Relaxed crystal structures

Ba2YGaO5 (Imma), relaxed in r2SCAN:
{"group": "Imma", "cell": {"a": 6.081, "b": 15.558, "c": 6.296}, "sites": [["Ba", "8h", 0, 0.1206, 0.5048], ["Y", "4a", 0, 0, 0], ["Ga", "4e", 0, 0.25, 0.0668], ["O", "4c", 0.25, 0.25, 0.25], ["O", "8g", 0.25, 0.0165, 0.25], ["O", "8h", 0, 0.148, 0.9262]]}

Sr2GdAlO5 (Ima2), relaxed in r2SCAN:
{"group": "Ima2", "cell": {"a": 10.975, "b": 6.719, "c": 6.69}, "sites": [["Sr", "4a", 0, 0, 0], ["Sr", "4b", 0.25, 0.3248, 0.8336], ["Gd", "4b", 0.25, 0.6756, 0.1948], ["Al", "4a", 0, 0, 0.5047], ["O", "4b", 0.25, 0.9725, 0.0105], ["O", "8c", 0.4018, 0.6532, 0.8625], ["O", "8c", 0.3911, 0.3798, 0.1513]]}

Tl2Ca2O5 (Cmcm), no spin, relaxed in r2SCAN:
{"group": "Cmcm", "cell": {"a": 3.278, "b": 10.971, "c": 14.018}, "sites": [["Ca", "4a", 0, 0, 0], ["Ca", "4c", 0, 0.5079, 0.25], ["Tl", "8f", 0, 0.2622, 0.1158], ["O", "4c", 0, 0.1559, 0.25], ["O", "8f", 0, 0.3582, 0.548], ["O", "8f", 0, 0.0983, 0.6455]]}

TlCa2LuO5 (Cmc21), relaxed in r2SCAN:
{"group": "Cmc2_1", "cell": {"a": 3.245, "b": 10.992, "c": 13.949}, "sites": [["Ca", "4a", 0, -0.0071, 0], ["Ca", "4a", 0, 0.5089, 0.24], ["Lu", "4a", 0, 0.2543, 0.1134], ["Tl", "4a", 0, 0.266, 0.3795], ["O", "4a", 0, 0.1573, 0.248], ["O", "4a", 0, 0.3703, 0.5594], ["O", "4a", 0, 0.3434, 0.9593], ["O", "4a", 0, 0.1137, 0.6433], ["O", "4a", 0, 0.0938, 0.8541]]}

TlLuMg2O5 (P63/mmc), relaxed in r2SCAN:
{"group": "P6_3/mmc", "cell": {"a": 3.538, "c": 22.824}, "sites": [["Lu", "2a", 0, 0, 0], ["Tl", "2d", "1/3", "2/3", 0.75], ["Mg", "4f", "1/3", "2/3", 0.1312], ["O", "4f", "1/3", "2/3", 0.0453], ["O", "4f", "1/3", "2/3", 0.6511], ["O", "2c", "1/3", "2/3", 0.25]]}

TlLaMg2O5 (Cmcm), relaxed in r2SCAN:
{"group": "Cmcm", "cell": {"a": 3.286, "b": 10.557, "c": 13.024}, "sites": [["Tl", "4a", 0, 0, 0], ["La", "4c", 0, 0.5351, 0.25], ["Mg", "8f", 0, 0.2689, 0.1055], ["O", "4c", 0, 0.19, 0.25], ["O", "8f", 0, 0.3479, 0.5535], ["O", "8f", 0, 0.0958, 0.6418]]}

TlGdMg2O5 (Cmcm), relaxed in r2SCAN:
{"group": "Cmcm", "cell": {"a": 3.192, "b": 10.427, "c": 12.934}, "sites": [["Tl", "4a", 0, 0, 0], ["Gd", "4c", 0, 0.5303, 0.25], ["Mg", "8f", 0, 0.2668, 0.1095], ["O", "4c", 0, 0.1786, 0.25], ["O", "8f", 0, 0.3488, 0.5547], ["O", "8f", 0, 0.0936, 0.6463]]}

TlCa2LuO5 (C2/m), relaxed in r2SCAN:
{"group": "C2/m", "cell": {"a": 10.981, "b": 3.251, "c": 13.902, "beta": 89.8}, "sites": [["Ca", "2a", 0, 0, 0], ["Ca", "2c", 0, 0, 0.5], ["Ca", "4i", 0.5105, 0, 0.2491], ["Lu", "4i", 0.264, 0, 0.1119], ["Tl", "4i", 0.2607, 0, 0.3807], ["O", "4i", 0.1589, 0, 0.243], ["O", "4i", 0.352, 0, 0.9559], ["O", "4i", 0.3592, 0, 0.5517], ["O", "4i", 0.8941, 0, 0.1437], ["O", "4i", 0.0984, 0, 0.6459]]}

TlCa2LuO5 (Cmc21), no spin, relaxed in r2SCAN:
{"group": "Cmc2_1", "cell": {"a": 3.319, "b": 11.026, "c": 13.676}, "sites": [["Tl", "4a", 0, -0.0079, 0], ["Ca", "4a", 0, 0.53, 0.2533], ["Lu", "4a", 0, 0.2622, 0.1159], ["Ca", "4a", 0, 0.2735, 0.3888], ["O", "4a", 0, 0.1711, 0.2491], ["O", "4a", 0, 0.3546, 0.5589], ["O", "4a", 0, 0.3501, 0.9605], ["O", "4a", 0, 0.098, 0.6438], ["O", "4a", 0, 0.0779, 0.8607]]}
